Relaxed surfaces of Sc3MoO6 (R-3)

Miller indices refer to the conventional cell with roughly a = 9.0 Å, c = 10.6 Å. A slab's termination, or an adsorbate's site, needn't be the most stable one. Unless it was free, the lattice is the bulk crystal's, which may come from another functional.

A (12-32) slab (16 Mo, 96 O and 48 Sc atoms), relaxed in r2SCAN+rVV10+U:
160
Lattice="8.6741 0 0 -0.4442 21.6913 0 0 0 24.768" pbc="T T F"
Sc 0.898 2.425 7.748
Sc 0.676 13.27 7.748
O 0.504 0.561 7.894
O 5.523 3.388 7.85
O 0.281 11.406 7.894
O 5.3 14.233 7.85
O 8.229 5.915 8.049
O 8.007 16.76 8.049
Sc 7.014 7.6 8.126
Sc 6.792 18.445 8.126
O 2.198 8.159 8.228
O 5.416 8.762 8.203
O 1.976 19.005 8.228
O 5.194 19.608 8.203
Mo 4.441 1.915 8.63
O 2.524 2.876 8.551
Mo 3.977 7.237 8.587
Mo 4.218 12.761 8.63
O 2.302 13.722 8.551
Mo 3.755 18.082 8.587
Sc 6.819 4.489 8.714
Sc 1.41 9.939 8.721
Sc 6.597 15.334 8.714
Sc 1.187 20.784 8.721
O 6.02 0.648 8.859
O 2.778 5.643 8.938
O 5.798 11.494 8.859
O 2.556 16.489 8.938
O 5.821 6.268 9.04
O 5.599 17.114 9.04
O 8.245 2.887 9.078
O 8.419 8.519 9.108
O 8.023 13.732 9.078
O 8.196 19.365 9.108
O 3.323 0.078 9.223
O 3.101 10.923 9.223
Sc 1.087 6.686 9.259
Sc 0.865 17.532 9.259
Sc 7.735 0.84 9.708
Sc 7.513 11.686 9.708
Sc 4.884 9.905 9.849
Sc 4.662 20.751 9.849
Sc 2.748 4.096 10.269
Sc 2.526 14.942 10.269
O 4.36 7.85 10.479
O 0.656 10.73 10.508
O 4.138 18.695 10.479
O 0.434 21.576 10.508
O 4.115 2.287 10.622
O 3.893 13.132 10.622
O 6.626 4.449 10.769
O 0.989 5.188 10.763
O 6.404 15.294 10.769
O 0.767 16.033 10.763
O 6.631 10.154 11.012
O 6.409 21 11.012
Sc 2.597 0.858 11.144
Mo 8.473 3.538 11.125
Sc 5.646 6.297 11.126
Sc 2.375 11.704 11.144
Mo 8.251 14.384 11.125
Sc 5.424 17.143 11.126
O 1.409 7.738 11.218
Mo 8.36 8.956 11.169
O 1.187 18.584 11.218
Mo 8.138 19.802 11.169
O 7.222 1.891 11.449
O 7 12.737 11.449
O 1.654 2.686 11.514
O 1.432 13.532 11.514
O 4.156 4.854 11.559
O 3.933 15.7 11.559
O 3.668 10.124 11.681
O 3.445 20.969 11.681
O 7.41 7.157 11.786
O 7.188 18.002 11.786
Sc 5.499 3.1 11.899
Sc 5.277 13.946 11.899
Sc 3.144 8.127 12.211
Sc 2.921 18.972 12.211
Sc 0.527 6.179 12.557
Sc 0.305 17.025 12.557
Sc 7.067 0.36 12.869
Sc 6.845 11.205 12.869
O 4.935 7.15 12.981
O 4.712 17.996 12.981
O 0.003 4.183 13.087
O -0.219 15.028 13.087
O 8.189 9.452 13.21
O 7.967 20.298 13.21
O 2.239 0.774 13.255
O 5.345 1.569 13.319
O 2.017 11.62 13.255
O 5.123 12.415 13.319
Sc 1.296 2.602 13.624
Mo 3.986 5.351 13.6
O 2.262 6.567 13.55
Sc 6.698 8.009 13.642
Mo 3.871 10.768 13.644
Sc 1.074 13.448 13.624
Mo 3.764 16.196 13.6
O 2.04 17.413 13.55
Sc 6.476 18.855 13.642
Mo 3.649 21.613 13.644
O 5.714 4.15 13.757
O 5.492 14.996 13.757
O 2.682 9.118 14.006
O 5.719 9.858 14.001
O 2.46 19.964 14.006
O 5.497 20.703 14.001
O 8.452 1.173 14.147
O 8.23 12.018 14.147
O 3.015 3.577 14.259
O 7.984 6.456 14.289
O 2.793 14.422 14.259
O 7.762 17.302 14.289
Sc 0.922 10.21 14.5
Sc 0.7 21.055 14.5
Sc 7.46 4.4 14.919
Sc 7.238 15.246 14.919
Sc 4.832 2.62 15.061
Sc 4.61 13.465 15.061
O 0.569 3.383 15.545
Sc 2.583 7.62 15.51
O 0.347 14.228 15.545
Sc 2.361 18.466 15.51
O 4.324 0.572 15.692
O 3.925 5.787 15.661
O 6.522 8.036 15.727
O 4.102 11.418 15.692
O 3.703 16.633 15.661
O 6.3 18.882 15.727
O 0.892 8.662 15.829
O 0.67 19.508 15.829
O 6.547 2.81 15.909
O 6.325 13.656 15.909
Sc 2.261 4.367 16.047
Sc 2.039 15.213 16.047
Mo 8.128 1.546 16.139
Sc 5.527 9.817 16.056
Mo 7.906 12.391 16.139
Sc 5.305 20.662 16.056
O 1.369 0.583 16.219
Mo 8.366 7.069 16.181
O 1.147 11.429 16.219
Mo 8.144 17.915 16.181
O 1.471 6.147 16.54
O 1.249 16.992 16.54
O 6.928 5.543 16.565
Sc 5.33 6.705 16.643
O 6.706 16.388 16.565
Sc 5.108 17.551 16.643
O 4.115 8.391 16.72
O 3.893 19.236 16.72
O 7.049 0.069 16.917
O 3.39 2.899 16.873
O 6.827 10.914 16.917
O 3.168 13.745 16.873
Sc 2.995 1.035 17.02
Sc 2.773 11.881 17.02

A (01-12) slab (12 Mo, 72 O and 36 Sc atoms), relaxed in r2SCAN+rVV10+U with the first 54 atoms held:
120
Lattice="8.8935 0 0 0 12.4231 0 0 0 28.6673" pbc="T T F"
Sc 3.085 4.012 11.659
Sc 3.085 10.223 11.659
O 7.048 3.115 11.784
O 7.048 9.327 11.784
O 2.9 6.067 12.1
O 2.9 12.279 12.1
Sc 0.823 0.157 12.208
Sc 0.823 6.368 12.208
O 1.061 4.238 12.549
Sc 6.632 5.191 12.462
O 1.061 10.45 12.549
Sc 6.632 11.403 12.462
O 5.402 0.702 12.676
O 5.402 6.914 12.676
O 7.938 0.383 13.32
O 7.938 6.595 13.32
O 3.386 3.059 13.448
O 3.386 9.27 13.448
Sc 6.708 2.106 13.535
Sc 6.708 8.318 13.535
Sc 3.623 0.929 13.789
Sc 3.623 7.14 13.789
O 1.546 1.23 13.897
O 1.546 7.441 13.897
O 6.292 4.182 14.213
O 6.292 10.393 14.213
Sc 1.362 3.285 14.338
Sc 1.362 9.497 14.338
O 8.302 2.598 14.828
O 8.302 8.809 14.828
O 5.231 1.752 15.085
O 5.231 7.963 15.085
Mo 0 0.62 15.166
Mo 4.447 3.726 15.166
O 3.662 5.701 15.247
Mo 0 6.832 15.166
Mo 4.447 9.938 15.166
O 3.662 11.912 15.247
O 0.591 4.855 15.503
O 0.591 11.066 15.503
Sc 7.532 4.167 15.993
Sc 7.532 10.379 15.993
O 2.602 3.27 16.119
O 2.602 9.482 16.119
O 7.347 0.011 16.434
O 7.347 6.222 16.434
Sc 5.27 0.312 16.542
Sc 5.27 6.523 16.542
Sc 2.185 5.346 16.796
Sc 2.185 11.558 16.796
O 5.508 4.393 16.883
O 5.508 10.605 16.883
O 0.955 0.857 17.011
O 0.955 7.069 17.011
O 2.452 3.301 7.637
O 2.452 9.512 7.637
O 0.78 0.447 8.306
Sc 2.054 5.07 8.336
O 0.78 6.658 8.306
Sc 2.054 11.282 8.336
Sc 2.205 2.03 9.047
Sc 2.205 8.241 9.047
O 3.369 0.191 9.121
O 3.369 6.402 9.121
O 7.708 2.89 9.222
O 7.708 9.102 9.222
Sc 8.17 0.868 9.514
Sc 8.17 7.08 9.514
O 6.079 0.969 9.935
O 6.078 7.18 9.935
O 1.807 4.074 10.028
O 1.807 10.286 10.028
Sc 5.913 3.021 10.114
Sc 5.913 9.233 10.114
O 3.855 2.421 10.439
O 3.855 8.632 10.439
Mo 4.416 0.443 10.723
Mo 4.416 6.654 10.723
O 0.774 1.608 10.756
O 0.774 7.819 10.756
Mo 8.868 3.579 10.85
O 8.136 5.548 10.946
Mo 8.868 9.791 10.85
O 8.136 11.76 10.946
O 5.051 4.702 11.095
O 5.051 10.914 11.094
O 3.527 0.533 17.708
O 3.527 6.745 17.708
O 7.754 3.222 17.81
O 7.754 9.434 17.81
Sc 2.245 2.255 17.898
Sc 2.245 8.467 17.898
Sc 8.06 1.067 18.146
Sc 8.06 7.278 18.146
O 5.985 1.357 18.266
O 5.985 7.568 18.266
O 1.898 4.322 18.495
O 1.898 10.533 18.495
Sc 5.723 3.452 18.628
Sc 5.723 9.664 18.628
O 3.819 2.64 19.258
O 3.819 8.851 19.258
O 0.784 1.892 19.433
O 0.784 8.103 19.433
Mo 4.455 0.635 19.517
O 8.26 5.86 19.543
Mo 4.455 6.846 19.517
O 8.26 12.071 19.543
Mo 8.761 3.81 19.599
Mo 8.761 10.022 19.599
O 4.966 4.892 19.836
O 4.966 11.104 19.836
Sc 2.97 4.308 20.202
Sc 2.97 10.52 20.202
O 2.836 0.127 20.622
O 2.836 6.339 20.622
Sc 0.877 0.246 20.694
Sc 0.877 6.457 20.694
O 1.145 4.481 21.142
O 1.145 10.693 21.142

A (10-11) slab (8 Mo, 48 O and 24 Sc atoms), relaxed in r2SCAN+rVV10+U with the first 30 atoms held:
80
Lattice="8.6741 0 0 0 8.8935 0 0 0 26.8048" pbc="T T F"
O 4.382 3.855 11.426
O 0.045 8.302 11.426
O 1.407 3.386 11.936
O 5.744 7.833 11.936
Sc 0.51 1.362 12.131
O 7.405 2.602 12.052
Sc 4.847 5.808 12.131
O 3.068 7.048 12.052
Mo 4.004 0 12.542
Mo 8.341 4.447 12.542
O 4.94 1.845 13.031
Sc 3.161 3.085 12.953
O 0.603 6.292 13.031
Sc 7.498 7.532 12.953
O 2.264 1.061 13.147
O 6.601 5.508 13.147
O 7.963 0.591 13.658
O 3.626 5.038 13.658
Sc 6.654 2.185 14.102
Sc 2.316 6.632 14.102
O 8.189 3.662 14.512
O 3.852 8.109 14.512
O 2.647 2.9 14.991
O 6.984 7.347 14.991
Sc 2.528 0.823 15.288
Sc 6.865 5.27 15.288
O 5.745 3.492 15.475
O 1.408 7.938 15.475
Mo 8.23 0 15.646
Mo 3.893 4.447 15.646
O 8.454 0.903 7.589
O 4.116 5.35 7.589
Sc 7.265 2.304 8.093
Sc 2.928 6.75 8.093
O 8.423 3.885 8.357
O 4.086 8.332 8.357
O 2.903 2.833 8.887
O 7.241 7.28 8.887
Sc 2.803 0.868 9.223
Sc 7.14 5.314 9.223
O 5.993 3.51 9.263
Mo 4.125 4.412 9.336
O 1.656 7.956 9.263
Mo 8.462 8.859 9.335
O 6.646 0.991 9.607
O 2.309 5.437 9.607
Sc 1.205 3.63 9.753
Sc 5.542 8.076 9.753
O 0.956 1.548 10.105
O 5.293 5.995 10.105
O 4.181 0.823 10.645
O 8.518 5.27 10.645
Sc 5.693 2.287 10.975
Sc 1.356 6.734 10.975
O 6.388 0.973 15.846
O 2.051 5.419 15.846
Sc 0.935 3.668 15.949
Sc 5.272 8.114 15.949
O 0.802 1.575 16.233
O 5.139 6.022 16.233
O 3.927 0.776 16.779
O 8.264 5.223 16.779
Sc 5.534 2.257 17.309
Sc 1.197 6.704 17.309
O 4.132 3.939 17.715
O 8.469 8.385 17.715
O 1.178 3.443 18.102
O 5.515 7.89 18.102
Sc 0.343 1.463 18.174
Sc 4.68 5.91 18.174
O 7.279 2.492 18.285
O 2.942 6.939 18.286
Mo 8.01 4.44 18.644
Mo 3.673 8.887 18.644
Sc 2.965 2.906 19.035
Sc 7.302 7.352 19.035
O 4.582 1.781 19.105
O 0.245 6.228 19.105
O 2.009 1.122 19.229
O 6.346 5.568 19.229

A (0001) slab (8 Mo, 48 O and 24 Sc atoms), relaxed in r2SCAN+rVV10+U with the first 36 atoms held:
80
Lattice="8.8935 0 0 4.4467 7.702 0 0 0 28.1787" pbc="T T F"
O 8.109 1.678 11.649
O 12.279 6.184 11.649
O 6.292 7.542 11.649
O 5.038 1.123 12.337
O 2.9 2.777 12.337
Sc 9.717 3.087 12.257
O 5.402 3.802 12.337
Sc 6.708 5.445 12.257
Sc 10.255 6.872 12.257
Mo 0 0 12.693
O 7.938 3.9 13.049
O 10.44 4.925 13.049
O 8.302 6.579 13.049
Sc 3.085 0.83 13.13
Sc 6.632 2.257 13.13
Sc 3.623 4.615 13.13
O 7.048 0.16 13.738
O 1.061 1.518 13.738
O 5.231 6.024 13.738
Mo 8.893 5.135 14.441
O 3.386 1.049 15.145
O 6.292 2.408 15.145
O 3.662 4.245 15.145
Sc 6.708 0.311 15.753
Sc 1.362 1.737 15.753
O 9.485 3.69 15.833
O 7.347 5.345 15.833
Sc 5.27 5.654 15.753
O 9.849 6.369 15.833
Mo 4.447 2.567 16.189
O 8.302 1.444 16.545
O 12.385 6.468 16.545
O 5.993 7.492 16.545
Sc 7.532 3.398 16.625
Sc 11.079 4.824 16.625
Sc 8.07 7.182 16.625
Mo 0 0 7.124
O 7.744 3.642 8.299
O 10.76 4.886 8.299
O 8.176 6.876 8.299
O 7.278 0.187 8.615
O 0.97 1.306 8.615
O 5.093 6.209 8.615
Sc 5.215 0.396 8.931
Sc 2.182 2.988 8.931
Sc 5.943 4.318 8.931
Mo 8.893 5.135 9.203
Sc 8.048 2.004 9.535
Sc 12.027 5.968 9.535
Sc 6.605 7.432 9.535
O 3.443 1.388 9.566
O 5.97 2.288 9.566
O 3.927 4.026 9.566
O 9.654 3.406 10.271
O 7.016 5.34 10.271
O 10.01 6.657 10.271
Mo 4.447 2.567 10.958
O 5.223 0.905 17.277
O 2.618 2.726 17.277
O 5.498 4.071 17.277
Mo 0 0 17.94
O 7.9 3.717 18.582
O 10.619 4.983 18.582
O 8.162 6.704 18.582
O 7.368 0.233 19.337
O 0.965 1.205 19.337
O 5.008 6.264 19.337
Sc 5.286 0.655 19.373
Sc 2.371 2.796 19.373
Sc 5.683 4.25 19.373
Mo 8.893 5.135 19.762
Sc 8.086 2.174 19.897
Sc 11.862 5.916 19.897
Sc 6.733 7.315 19.897
O 3.46 1.216 20.068
O 6.11 2.389 20.068
O 3.77 4.097 20.068
O 9.542 3.511 20.601
O 7.163 5.385 20.601
O 9.976 6.508 20.601

A (13-41) slab (20 Mo, 120 O and 60 Sc atoms), relaxed in r2SCAN+rVV10+U with the first 80 atoms held:
200
Lattice="8.6741 0 0 0.8884 26.375 0 0 0 25.1055" pbc="T T F"
Sc 5.702 2.385 10.565
Sc 1.809 15.572 10.565
Sc 7.32 11.032 10.663
Sc 3.427 24.22 10.663
O 1.468 8.748 10.803
O 6.25 21.936 10.803
O 5.966 0.289 11.064
O 8.407 5.07 11.106
Sc 3.827 12.418 11.123
O 2.073 13.477 11.064
O 4.514 18.257 11.106
Sc 8.608 25.606 11.123
Mo 8.674 2.999 11.22
Mo 4.781 16.186 11.22
O 0.267 0.928 11.333
Sc 0.954 6.767 11.316
O 5.048 14.115 11.333
Sc 5.735 19.954 11.316
O 2.708 5.709 11.376
O 7.489 18.896 11.376
O 3.313 10.437 11.636
O 8.094 23.625 11.636
Sc 6.136 8.153 11.776
Sc 2.243 21.34 11.776
Sc 2.972 3.613 11.875
Sc 7.754 16.801 11.875
O 5.384 6.082 12.075
O 1.491 19.27 12.075
O 6.822 3.16 12.177
O 8.856 11.145 12.192
O 2.929 16.348 12.177
O 4.963 24.332 12.192
Mo 4.226 0.077 12.266
O 4.378 2.196 12.34
Mo 9.007 13.264 12.266
O 9.159 15.384 12.34
O 6.412 10.181 12.356
O 2.519 23.369 12.356
O 7.849 7.259 12.458
O 3.956 20.446 12.458
Sc 1.587 9.728 12.658
Sc 6.368 22.916 12.658
Sc 7.098 5.188 12.757
Sc 3.205 18.376 12.757
O 1.246 2.904 12.896
O 6.027 16.092 12.896
Sc 3.605 6.574 13.216
O 1.851 7.632 13.157
O 4.292 12.413 13.199
Sc 8.386 19.762 13.216
O 6.633 20.82 13.157
O 9.074 25.601 13.199
Mo 4.559 10.342 13.313
Mo 9.34 23.53 13.313
Sc 0.732 0.923 13.41
O 4.826 8.271 13.427
Sc 5.513 14.11 13.41
O 0.933 21.459 13.427
O 7.267 13.052 13.469
O 3.374 26.24 13.469
O 3.091 4.593 13.729
O 7.872 17.781 13.729
Sc 5.913 2.309 13.869
Sc 2.021 15.496 13.869
Sc 7.532 10.957 13.968
Sc 3.639 24.144 13.968
O 5.162 0.238 14.168
O 1.269 13.426 14.168
O 8.634 5.301 14.286
O 2.707 10.503 14.27
O 4.741 18.488 14.286
O 7.488 23.691 14.27
O 6.189 4.337 14.449
Mo 8.785 7.42 14.36
O 8.937 9.54 14.433
O 2.297 17.525 14.449
Mo 4.892 20.608 14.36
O 5.044 22.727 14.433
O 7.627 1.415 14.551
O 3.734 14.602 14.551
O 7.832 8.337 7.619
O 3.939 21.525 7.619
Sc 1.783 6.564 7.833
Sc 6.564 19.751 7.833
O 0.829 4.679 7.873
O 5.61 17.866 7.873
Sc 7.385 1.888 7.976
Sc 3.492 15.075 7.976
O 2.62 1.817 8.092
O 4.739 9.611 8.146
Mo 4.941 11.635 8.091
O 7.401 15.005 8.092
O 0.846 22.799 8.146
Mo 1.048 24.822 8.091
O 2.107 8.53 8.167
O 6.888 21.718 8.167
O 0.022 0.604 8.271
O 3.373 5.64 8.328
O 4.803 13.792 8.271
O 8.154 18.828 8.328
O 5.718 1.237 8.603
Sc 2.616 3.636 8.618
Sc 6.051 8.193 8.581
O 1.825 14.425 8.603
Sc 7.398 16.823 8.618
Sc 2.158 21.381 8.581
O 6.225 6.153 8.951
Mo 8.935 8.924 9.036
O 2.332 19.341 8.951
Mo 5.042 22.111 9.036
Sc 7.948 5.197 9.113
O 8.798 10.857 9.149
Sc 4.055 18.384 9.113
O 4.906 24.045 9.149
O 2.915 11.546 9.338
Sc 1.236 12.6 9.321
O 7.697 24.734 9.338
Sc 6.017 25.788 9.321
O 0.502 6.83 9.364
O 5.283 20.017 9.364
Sc 1.695 0.866 9.548
O 7.384 3.162 9.477
Sc 6.476 14.054 9.548
O 3.491 16.35 9.477
Sc 3.238 9.447 9.633
Sc 8.019 22.634 9.633
O 5.638 11.925 10.007
O 1.746 25.112 10.007
O 4.29 3.744 10.113
Mo 4.467 5.878 10.112
O 7.115 9.01 10.123
O 9.072 16.931 10.113
Mo 9.249 19.066 10.112
O 3.222 22.197 10.123
O 1.812 2.88 10.301
O 4.626 7.996 10.298
O 6.593 16.068 10.301
O 0.733 21.184 10.298
O 8.102 13.089 10.386
O 4.209 26.276 10.386
Sc 1.357 3.88 14.841
Sc 6.138 17.067 14.841
Sc 3.017 12.537 14.865
Sc 7.799 25.724 14.865
O 5.859 10.232 14.959
O 1.966 23.42 14.959
O 1.609 1.791 15.245
O 6.391 14.979 15.245
Sc 3.337 0.796 15.298
O 4.149 6.561 15.267
Sc 8.118 13.984 15.298
O 8.93 19.748 15.267
Mo 4.321 4.504 15.436
Mo 9.102 17.692 15.436
O 4.587 2.441 15.46
O 0.694 15.629 15.46
Sc 5.254 8.296 15.557
Sc 1.361 21.483 15.557
O 7.068 7.195 15.78
O 3.175 20.382 15.78
Sc 7.255 5.001 15.991
Sc 1.876 9.698 15.976
O 7.654 11.979 15.995
Sc 3.362 18.189 15.991
Sc 6.657 22.886 15.976
O 3.761 25.167 15.995
O 4.654 12.637 16.204
O 9.435 25.824 16.204
O 0.991 7.606 16.313
O 5.773 20.794 16.313
Mo 8.466 1.59 16.419
O 8.574 3.639 16.381
O 2.471 4.821 16.372
Mo 4.573 14.777 16.419
O 4.681 16.827 16.381
O 7.252 18.008 16.372
O 3.503 8.662 16.579
O 2.146 11.635 16.576
O 8.284 21.85 16.579
O 6.927 24.822 16.576
Sc 2.722 6.758 16.651
Sc 5.891 11.223 16.652
Sc 7.503 19.945 16.651
Sc 1.998 24.411 16.652
O 5.635 4.393 17.122
O 1.742 17.58 17.122
Sc 7.918 8.499 17.199
Sc 4.025 21.686 17.199
O 6.18 9.31 17.347
O 2.287 22.497 17.347
O 3.861 0.825 17.397
Sc 5.225 2.386 17.406
Mo 0.475 12.087 17.379
O 8.642 14.012 17.397
Sc 1.332 15.573 17.406
Mo 5.256 25.275 17.379
O 0.421 9.98 17.493
O 5.202 23.167 17.493
O 6.839 1.5 17.586
O 2.946 14.687 17.586

A (4-3-11) slab (20 Mo, 120 O and 60 Sc atoms, net moment 0.9 μB), relaxed in r2SCAN+rVV10+U with the first 116 atoms held:
200
Lattice="8.6741 0 0 -0.8884 26.375 0 0 0 29.4417" pbc="T T F"
O 3.933 13.02 11.654
O -0.848 26.207 11.654
O 5.744 7.838 11.758
O 0.963 21.026 11.758
Mo 8.23 11.688 12.01
Mo 3.449 24.876 12.01
O 6.823 2.35 12.262
O 2.042 15.538 12.262
Sc 7.498 8.694 12.384
O 3.852 10.357 12.366
Sc 2.717 21.881 12.384
O 7.745 23.544 12.366
Sc 1.354 6.56 12.494
O 3.068 7.683 12.536
Sc 5.247 19.748 12.494
O 6.961 20.871 12.536
O 3.848 2.672 12.876
O 5.361 5.482 12.868
O 1.408 11.205 12.852
Sc 5.258 11.747 12.906
O 7.741 15.86 12.876
O 0.58 18.67 12.868
O 5.301 24.393 12.852
Sc 0.476 24.935 12.906
Mo 8.563 1.423 13.057
Mo 3.782 14.61 13.057
O 4.604 0.173 13.237
Sc 7.087 4.286 13.207
O 6.984 10.55 13.245
O -0.177 13.36 13.237
Sc 2.306 17.473 13.207
O 2.202 23.738 13.245
O 2.263 4.828 13.262
O 6.155 18.015 13.262
O 0.603 8.35 13.578
Sc 2.316 9.473 13.619
O 4.496 21.537 13.578
Sc 6.209 22.66 13.619
O -0.182 5.676 13.747
Sc 4.847 7.339 13.729
O 3.711 18.864 13.747
Sc 0.066 20.526 13.729
O 1.629 0.495 13.851
O 5.522 13.682 13.851
Mo 4.115 4.345 14.103
Mo 8.008 17.532 14.103
O 6.601 8.194 14.355
O 1.82 21.382 14.355
Sc 3.383 1.35 14.477
O 8.412 3.013 14.459
Sc 7.276 14.538 14.477
O 3.63 16.201 14.459
O 7.627 0.34 14.629
Sc 1.132 12.404 14.588
O 2.846 13.527 14.629
Sc 5.025 25.592 14.588
O 5.967 3.862 14.945
O 1.186 17.049 14.945
Sc 1.143 4.404 14.999
O 3.626 8.517 14.969
O 5.139 11.326 14.961
Sc 5.035 17.591 14.999
O 7.519 21.704 14.969
O 0.358 24.514 14.961
Mo 8.341 7.267 15.15
Mo 3.56 20.454 15.15
O 2.869 3.207 15.339
O 4.382 6.017 15.33
Sc 6.865 10.13 15.301
O 6.762 16.394 15.339
O -0.4 19.204 15.33
Sc 2.084 23.317 15.301
O 2.04 10.672 15.355
O 5.933 23.859 15.355
O 5.162 1.006 15.671
Sc 6.876 2.129 15.712
O 0.381 14.194 15.671
Sc 2.094 15.317 15.712
O 8.27 11.52 15.84
Sc 4.625 13.183 15.823
O 3.489 24.708 15.84
Sc -0.156 26.37 15.823
O 1.407 6.339 15.944
O 5.3 19.527 15.944
Mo 3.893 10.189 16.196
Mo 7.786 23.376 16.196
O 2.486 0.851 16.448
O 6.379 14.038 16.448
Sc 3.161 7.195 16.57
O 8.189 8.857 16.553
Sc 7.054 20.382 16.57
O 3.408 22.045 16.553
Sc 5.691 5.061 16.681
O 7.405 6.184 16.722
Sc 0.91 18.248 16.681
O 2.624 19.371 16.722
O 5.745 9.706 17.038
O 0.964 22.893 17.038
O 8.185 1.173 17.063
O 1.024 3.983 17.054
Sc 0.921 10.248 17.092
O 3.404 14.361 17.063
O 4.917 17.17 17.054
Sc 4.813 23.435 17.092
Mo 8.119 13.111 17.243
Mo 3.338 26.298 17.243
Sc 2.75 2.786 17.394
O 6.6 3.328 17.448
O 2.647 9.051 17.432
O 4.16 11.861 17.423
Sc 6.643 15.974 17.394
O 1.818 16.516 17.448
O 6.54 22.239 17.432
O -0.622 25.048 17.423
O 4.94 6.85 17.764
O 0.159 20.038 17.764
Sc 0.983 3.04 7.858
O 2.641 4.046 8.063
O 1.104 7.132 8.737
O 8.416 4.168 8.785
O 0.534 1.573 9.007
Mo 4.306 3.03 8.97
Sc 2.664 5.872 9.144
O 6.777 6.626 9.278
O 5.972 2.241 9.711
O 4.021 7.125 9.749
Mo 8.382 5.902 9.793
Sc 0.77 8.842 9.806
Sc 4.643 22.082 9.947
O 2.4 9.86 10.135
O 6.295 23.069 10.135
O 3.329 1.928 10.345
Sc 7.741 2.846 10.322
O 4.081 4.53 10.263
Sc 1.592 0.757 10.546
O 1.567 5.336 10.763
Sc 5.513 6.018 10.766
O 4.806 26.004 10.825
O 8.231 9.974 10.923
O 0.875 12.92 10.862
O 3.37 23.113 10.863
Mo 3.95 8.748 10.988
O 4.222 20.521 10.972
Mo -0.518 22.085 10.954
O 7.259 4.721 11.111
O 0.064 7.427 11.154
Sc 2.51 11.767 11.214
Sc 6.38 24.822 11.198
O 1.644 25.581 11.304
Sc 5.119 1.415 11.55
O 0.883 2.493 11.531
O 6.621 12.387 11.475
Sc 2.572 3.647 11.562
Sc 0.332 14.696 11.839
Sc 1.782 20.978 17.456
Sc 6.648 8.027 17.755
O 4.155 4.16 17.889
Sc 0.522 5.859 17.888
O 1.27 12.185 17.857
O -0.534 17.232 17.925
O 5.117 25.271 18.022
Mo 3.725 16.047 18.212
Mo 8.411 2.823 18.295
O 2.291 6.64 18.555
Sc 2.875 13.082 18.642
Sc 6.76 26.267 18.631
O 4.012 1.522 18.678
O 6.939 12.12 18.708
O 7.936 14.616 18.717
Sc 0.614 24.284 18.677
Sc 5.322 10.943 18.83
O 2.24 25.28 18.753
Sc 0.665 15.931 18.934
O 5.472 15.44 19.042
Sc 5.507 2.892 19.113
O 0.764 9.66 19.142
O 1.565 2.311 19.19
O 7.946 7.033 19.191
Mo 4.04 5.69 19.354
O 7.075 1.661 19.483
O -0.006 4.525 19.455
Sc 2.467 8.657 19.466
O 6.416 9.175 19.499
O 2.294 14.869 19.456
Sc 6.174 13.72 19.607
Sc 2.378 0.577 19.732
O -0.185 25.773 19.81
O 4.565 12.657 19.855
O 5.794 4.67 20.107
O 3.973 9.814 20.076
Mo 8.237 8.654 20.373
Sc 7.418 5.716 20.724
Sc 1.235 3.67 20.798
O 2.828 4.704 20.758
O 3.819 7.164 20.854
Sc 5.221 8.524 20.963
O 1.328 8.012 21.179
O 6.823 7.453 21.572
Sc 2.079 6.358 21.716
O 0.444 5.178 21.919
